Relaxed surfaces of Fe2AlB2 (Cmmm)

Miller indices refer to the conventional cell with roughly a = 2.9 Å, b = 11.0 Å, c = 2.9 Å. A slab's termination, or an adsorbate's site, needn't be the most stable one. Unless it was free, the lattice is the bulk crystal's, which may come from another functional.

A (111) slab (4 Al, 8 B and 8 Fe atoms, net moment 5.4 μB), relaxed in RPBE:
20
Lattice="4.1117 0 0 -1.044 5.6362 0 0 0 21.0379" pbc="T T F"
B 3.059 3.058 7.153
Fe 1.092 3.638 7.399
Al -0.946 5.258 7.43
B 0.085 1.87 7.682
Fe 2.158 1.282 7.893
B 1.063 2.625 9.09
Fe 3.144 3.269 9.291
Al 1.096 4.889 9.494
Fe 0.079 0.883 9.807
B 2.141 1.487 9.9
B 3.142 2.275 11.138
Fe 1.093 2.879 11.231
Al 3.144 4.509 11.544
Fe 2.14 0.493 11.747
B 0.109 1.136 11.948
Fe 3.126 2.48 13.145
B 1.087 1.892 13.355
Fe 0.08 0.124 13.639
Al 1.074 4.14 13.608
B 2.225 0.704 13.885

A (111) slab with H added as an adsorbate (8 Al, 16 B, 16 Fe and 1 H atoms, net moment 10.3 μB), relaxed in RPBE with the first 20 atoms held:
41
Lattice="3.0678 5.6362 0 -5.1557 5.6362 0 0 0 21.0379" pbc="T T F"
B -1.053 3.058 5.903
B -2.097 8.694 5.903
Fe -3.02 3.638 6.149
Fe 1.092 3.638 6.149
Al -0.946 5.258 6.18
Al -1.99 10.894 6.18
B 0.085 1.87 6.432
B -0.959 7.507 6.432
Fe -2.997 6.918 6.643
Fe 1.114 6.918 6.643
B 1.063 2.625 7.84
B 0.019 8.262 7.84
Fe -0.967 3.269 8.041
Fe -2.011 8.905 8.041
Al -3.016 4.889 8.244
Al 1.096 4.889 8.244
Fe 0.079 0.883 8.557
Fe -0.965 6.519 8.557
B -3.014 7.124 8.65
B 1.098 7.124 8.65
B -0.963 2.273 9.89
B -2.016 7.915 9.88
Fe 1.091 2.885 9.972
Fe 0.056 8.513 9.97
Al -0.968 4.512 10.289
Al -2.017 10.155 10.287
Fe -3.014 6.138 10.525
Fe 1.093 6.129 10.514
B 0.12 1.147 10.716
B -0.941 6.777 10.688
Fe -0.976 2.486 11.901
Fe -2.01 8.155 11.859
B -4.043 7.531 12.114
B 0.073 7.537 12.059
Al -3.062 4.123 12.283
Al 1.085 4.145 12.362
Fe -5.063 5.768 12.413
Fe -0.926 5.779 12.386
B -2.927 6.337 12.707
B 1.175 6.342 12.663
H -2.041 6.214 13.668

A (111) slab with H added as an adsorbate (8 Al, 16 B, 16 Fe and 1 H atoms, net moment 10.3 μB), relaxed in RPBE with the first 20 atoms held:
41
Lattice="3.0678 5.6362 0 -5.1557 5.6362 0 0 0 21.0379" pbc="T T F"
B -1.053 3.058 5.903
B -2.097 8.694 5.903
Fe -3.02 3.638 6.149
Fe 1.092 3.638 6.149
Al -0.946 5.258 6.18
Al -1.99 10.894 6.18
B 0.085 1.87 6.432
B -0.959 7.507 6.432
Fe -2.997 6.918 6.643
Fe 1.114 6.918 6.643
B 1.063 2.625 7.84
B 0.019 8.262 7.84
Fe -0.967 3.269 8.041
Fe -2.011 8.905 8.041
Al -3.016 4.889 8.244
Al 1.096 4.889 8.244
Fe 0.079 0.883 8.557
Fe -0.965 6.519 8.557
B -3.014 7.124 8.65
B 1.098 7.124 8.65
B -0.967 2.26 9.891
B -2.01 7.912 9.894
Fe 1.096 2.873 9.992
Fe 0.051 8.521 9.991
Al -2.012 10.151 10.235
Al -0.959 4.506 10.278
Fe -2.999 6.131 10.52
Fe 1.083 6.109 10.494
B 0.107 1.109 10.699
B -0.935 6.783 10.708
Fe -0.975 2.442 11.907
Fe -2.023 8.16 11.94
B -4.068 7.499 12.09
B 0.071 7.518 12.08
Al -2.945 4.142 12.328
Al 1.013 4.126 12.328
Fe -5.055 5.69 12.394
Fe -0.952 5.777 12.415
B 1.182 6.314 12.642
B -2.92 6.352 12.665
H -1.809 9.633 12.987
